Relaxed structures from a DFT study of SiH3SiH2 adsorbed on Si/Ti-terminated C54-TiSi2(131) (axes a < b < c)

They can include metastable forms and reference structures, such as a clean host or a free molecule. Learned potentials proposed many of the starting structures, and made any amorphous part.

A slab (H5Si50Ti24), relaxed in rev-vdW-DF2 with the first 36 atoms held:
79
Lattice="11.2998 0 0 -0.3276 9.7828 0 0 0 25" pbc="T T F"
Ti 2.534 0.134 6.02
Si -0.004 1.211 6
Si 8.731 2.317 6.04
Ti 6.192 3.394 6.02
Si 3.653 4.472 6
Si 1.088 5.578 6.04
Ti 9.849 6.655 6.02
Si 7.311 7.733 6
Si 4.746 8.839 6.04
Si 6.667 0.95 6.575
Si 4.103 2.057 6.615
Ti 1.564 3.134 6.596
Si 10.325 4.211 6.575
Si 7.76 5.317 6.615
Ti 5.221 6.395 6.596
Si 2.682 7.472 6.575
Si 0.117 8.578 6.615
Ti 8.879 9.656 6.596
Si 4.083 0.167 8.302
Si 1.518 1.274 8.342
Ti 10.279 2.351 8.322
Si 7.74 3.428 8.302
Si 5.175 4.535 8.342
Ti 2.636 5.612 8.322
Si 0.098 6.689 8.302
Si 8.832 7.796 8.342
Ti 6.294 8.873 8.322
Si 8.189 1.013 8.918
Ti 5.651 2.09 8.898
Si 3.112 3.168 8.878
Si 0.547 4.274 8.918
Ti 9.308 5.351 8.898
Si 6.769 6.428 8.878
Si 4.204 7.535 8.918
Ti 1.666 8.612 8.898
Si 10.427 9.69 8.878
Si 0.522 2.378 10.648
Si 9.287 3.453 10.584
Ti 6.686 4.591 10.645
Si 4.162 5.661 10.597
Si 7.83 8.923 10.611
Si 5.592 0.262 10.699
Ti 3.059 1.322 10.661
Si 1.6 6.783 10.711
Ti 10.357 7.844 10.682
Si 7.219 2.151 11.196
Ti 2.104 4.292 11.183
Si 10.856 5.392 11.168
Ti 5.748 7.567 11.218
Si 3.231 8.668 11.179
Ti 9.731 1.028 11.268
Si 4.593 3.271 11.281
Si 8.241 6.536 11.262
Si 0.637 9.757 11.286
Si 8.362 4.456 12.652
Ti 7.15 0.297 12.896
Si 4.693 1.317 12.916
Si 2.05 2.457 12.945
Ti 3.151 6.828 12.887
Ti 10.806 3.546 12.991
Si 5.544 5.732 12.962
Si 9.324 8.959 12.997
Si 0.641 7.835 13.056
Si 1.118 5.442 13.358
Si 7.274 7.649 13.45
Ti 2.562 0.003 13.461
Si 0.051 1 13.46
Ti 6.251 3.34 13.491
Si 3.567 4.353 13.524
Ti 9.774 6.417 13.529
Si 4.749 8.665 13.526
Si 8.683 2.175 13.576
Si 7.373 5.486 14.725
H 0.001 3.585 14.846
H 6.953 3.914 15.141
Si 9.982 4.52 15.163
H 10.489 6.04 15.355
H 7.012 5.984 16.098
H 9.686 4.107 16.57

A slab (H5Si50Ti24), relaxed in rev-vdW-DF2 with the first 36 atoms held:
79
Lattice="11.2998 0 0 -0.3276 9.7828 0 0 0 25" pbc="T T F"
Ti 2.534 0.134 6.02
Si -0.004 1.211 6
Si 8.731 2.317 6.04
Ti 6.192 3.394 6.02
Si 3.653 4.472 6
Si 1.088 5.578 6.04
Ti 9.849 6.655 6.02
Si 7.311 7.733 6
Si 4.746 8.839 6.04
Si 6.667 0.95 6.575
Si 4.103 2.057 6.615
Ti 1.564 3.134 6.596
Si 10.325 4.211 6.575
Si 7.76 5.317 6.615
Ti 5.221 6.395 6.596
Si 2.682 7.472 6.575
Si 0.117 8.578 6.615
Ti 8.879 9.656 6.596
Si 4.083 0.167 8.302
Si 1.518 1.274 8.342
Ti 10.279 2.351 8.322
Si 7.74 3.428 8.302
Si 5.175 4.535 8.342
Ti 2.636 5.612 8.322
Si 0.098 6.689 8.302
Si 8.832 7.796 8.342
Ti 6.294 8.873 8.322
Si 8.189 1.013 8.918
Ti 5.651 2.09 8.898
Si 3.112 3.168 8.878
Si 0.547 4.274 8.918
Ti 9.308 5.351 8.898
Si 6.769 6.428 8.878
Si 4.204 7.535 8.918
Ti 1.666 8.612 8.898
Si 10.427 9.69 8.878
Si 0.519 2.397 10.612
Si 4.168 5.668 10.63
Si 7.85 8.914 10.642
Si 5.645 0.259 10.651
Ti 3.044 1.34 10.687
Si 9.265 3.505 10.674
Ti 6.714 4.586 10.666
Si 1.567 6.739 10.665
Ti 10.352 7.855 10.688
Si 3.116 8.634 11.058
Ti 9.741 1.048 11.208
Si 7.215 2.149 11.2
Si 4.62 3.264 11.247
Ti 2.089 4.301 11.241
Si 10.864 5.402 11.188
Si 8.301 6.487 11.228
Ti 5.778 7.546 11.23
Si 0.924 0.024 11.273
Ti 10.817 3.543 12.886
Si 8.347 4.577 12.925
Si 5.682 5.702 12.928
Si 0.673 7.827 12.898
Si 4.608 8.962 12.92
Ti 7.137 0.347 12.97
Si 1.969 2.461 12.97
Ti 3.163 6.843 12.952
Si 9.282 8.998 13.001
Si 4.543 1.516 13.065
Ti 9.881 6.52 13.444
Si 11.261 1.046 13.485
Si 8.795 2.154 13.513
Ti 6.239 3.294 13.462
Si 3.666 4.314 13.468
Si 1.063 5.434 13.513
Ti 2.228 9.766 13.476
Si 7.355 7.505 13.569
H 3.855 6.587 14.639
H 6.7 0.458 14.882
Si 3.732 8.173 15.171
Si 6.128 8.697 15.208
H 3.07 9.684 15.219
H 3.315 7.774 16.558
H 6.68 8.715 16.607

A slab (H5Si50Ti24), relaxed in rev-vdW-DF2 with the first 36 atoms held:
79
Lattice="11.2998 0 0 -0.3276 9.7828 0 0 0 25" pbc="T T F"
Ti 2.534 0.134 6.02
Si -0.004 1.211 6
Si 8.731 2.317 6.04
Ti 6.192 3.394 6.02
Si 3.653 4.472 6
Si 1.088 5.578 6.04
Ti 9.849 6.655 6.02
Si 7.311 7.733 6
Si 4.746 8.839 6.04
Si 6.667 0.95 6.575
Si 4.103 2.057 6.615
Ti 1.564 3.134 6.596
Si 10.325 4.211 6.575
Si 7.76 5.317 6.615
Ti 5.221 6.395 6.596
Si 2.682 7.472 6.575
Si 0.117 8.578 6.615
Ti 8.879 9.656 6.596
Si 4.083 0.167 8.302
Si 1.518 1.274 8.342
Ti 10.279 2.351 8.322
Si 7.74 3.428 8.302
Si 5.175 4.535 8.342
Ti 2.636 5.612 8.322
Si 0.098 6.689 8.302
Si 8.832 7.796 8.342
Ti 6.294 8.873 8.322
Si 8.189 1.013 8.918
Ti 5.651 2.09 8.898
Si 3.112 3.168 8.878
Si 0.547 4.274 8.918
Ti 9.308 5.351 8.898
Si 6.769 6.428 8.878
Si 4.204 7.535 8.918
Ti 1.666 8.612 8.898
Si 10.427 9.69 8.878
Si 0.53 2.372 10.611
Si 9.297 3.475 10.611
Si 4.154 5.655 10.598
Si 7.824 8.919 10.623
Si 5.593 0.27 10.706
Ti 3.048 1.334 10.689
Ti 6.701 4.589 10.678
Si 1.602 6.792 10.698
Ti 10.359 7.852 10.684
Ti 9.738 1.029 11.219
Si 7.23 2.152 11.198
Ti 2.086 4.298 11.203
Si 10.882 5.408 11.185
Ti 5.741 7.562 11.22
Si 3.236 8.673 11.176
Si 4.604 3.27 11.292
Si 8.258 6.525 11.28
Si 0.631 9.768 11.284
Si 8.418 4.444 12.746
Ti 7.143 0.307 12.903
Ti 10.819 3.507 12.857
Si 5.509 5.693 12.914
Ti 3.127 6.816 12.886
Si 4.693 1.327 12.955
Si 1.999 2.462 12.97
Si 0.661 7.793 12.966
Si 9.324 8.984 13.004
Si 7.284 7.656 13.419
Si -0.024 1.041 13.506
Ti 6.286 3.343 13.525
Si 1.089 5.358 13.493
Ti 9.792 6.462 13.528
Si 4.732 8.665 13.505
Ti 2.228 9.78 13.454
Si 8.8 2.086 13.574
Si 3.539 4.342 13.557
Si 7.344 5.535 14.763
H 7.03 3.951 15.196
H 10.503 6.787 15.356
H 6.562 6.113 15.922
Si 9.381 6.005 16.125
H 10.068 4.883 16.828
H 8.901 7.006 17.123

A slab (H5Si50Ti24), relaxed in rev-vdW-DF2 with the first 36 atoms held:
79
Lattice="11.2998 0 0 -0.3276 9.7828 0 0 0 25" pbc="T T F"
Ti 2.534 0.134 6.02
Si -0.004 1.211 6
Si 8.731 2.317 6.04
Ti 6.192 3.394 6.02
Si 3.653 4.472 6
Si 1.088 5.578 6.04
Ti 9.849 6.655 6.02
Si 7.311 7.733 6
Si 4.746 8.839 6.04
Si 6.667 0.95 6.575
Si 4.103 2.057 6.615
Ti 1.564 3.134 6.596
Si 10.325 4.211 6.575
Si 7.76 5.317 6.615
Ti 5.221 6.395 6.596
Si 2.682 7.472 6.575
Si 0.117 8.578 6.615
Ti 8.879 9.656 6.596
Si 4.083 0.167 8.302
Si 1.518 1.274 8.342
Ti 10.279 2.351 8.322
Si 7.74 3.428 8.302
Si 5.175 4.535 8.342
Ti 2.636 5.612 8.322
Si 0.098 6.689 8.302
Si 8.832 7.796 8.342
Ti 6.294 8.873 8.322
Si 8.189 1.013 8.918
Ti 5.651 2.09 8.898
Si 3.112 3.168 8.878
Si 0.547 4.274 8.918
Ti 9.308 5.351 8.898
Si 6.769 6.428 8.878
Si 4.204 7.535 8.918
Ti 1.666 8.612 8.898
Si 10.427 9.69 8.878
Si 5.64 0.214 10.611
Si 0.496 2.394 10.599
Si 4.167 5.658 10.623
Si 7.845 8.893 10.611
Ti 3.043 1.328 10.678
Si 9.245 3.531 10.698
Ti 6.702 4.592 10.684
Si 1.608 6.792 10.706
Ti 10.363 7.856 10.689
Ti 9.729 1.037 11.203
Si 7.225 2.147 11.185
Ti 2.084 4.301 11.221
Si 10.878 5.412 11.176
Ti 5.753 7.551 11.219
Si 3.245 8.674 11.198
Si 0.947 0.01 11.292
Si 4.601 3.264 11.28
Si 8.274 6.507 11.284
Si 4.761 1.184 12.746
Ti 7.162 0.246 12.857
Si 1.852 2.432 12.915
Ti 10.769 3.555 12.886
Ti 3.158 6.829 12.903
Si 8.303 4.532 12.967
Si 5.667 5.723 13.004
Si 0.709 7.849 12.955
Si 9.314 8.983 12.97
Si 3.627 4.395 13.42
Ti 2.629 0.082 13.526
Si 8.73 2.098 13.492
Ti 6.135 3.202 13.528
Si 1.075 5.404 13.504
Ti 9.871 6.519 13.454
Si 7.291 7.562 13.506
Si 11.181 1.081 13.558
Si 4.815 8.608 13.574
Si 3.688 2.273 14.763
H 3.376 0.69 15.197
H 6.843 3.526 15.358
H 2.906 2.852 15.921
Si 5.726 2.735 16.126
H 6.421 1.611 16.818
H 5.248 3.727 17.134
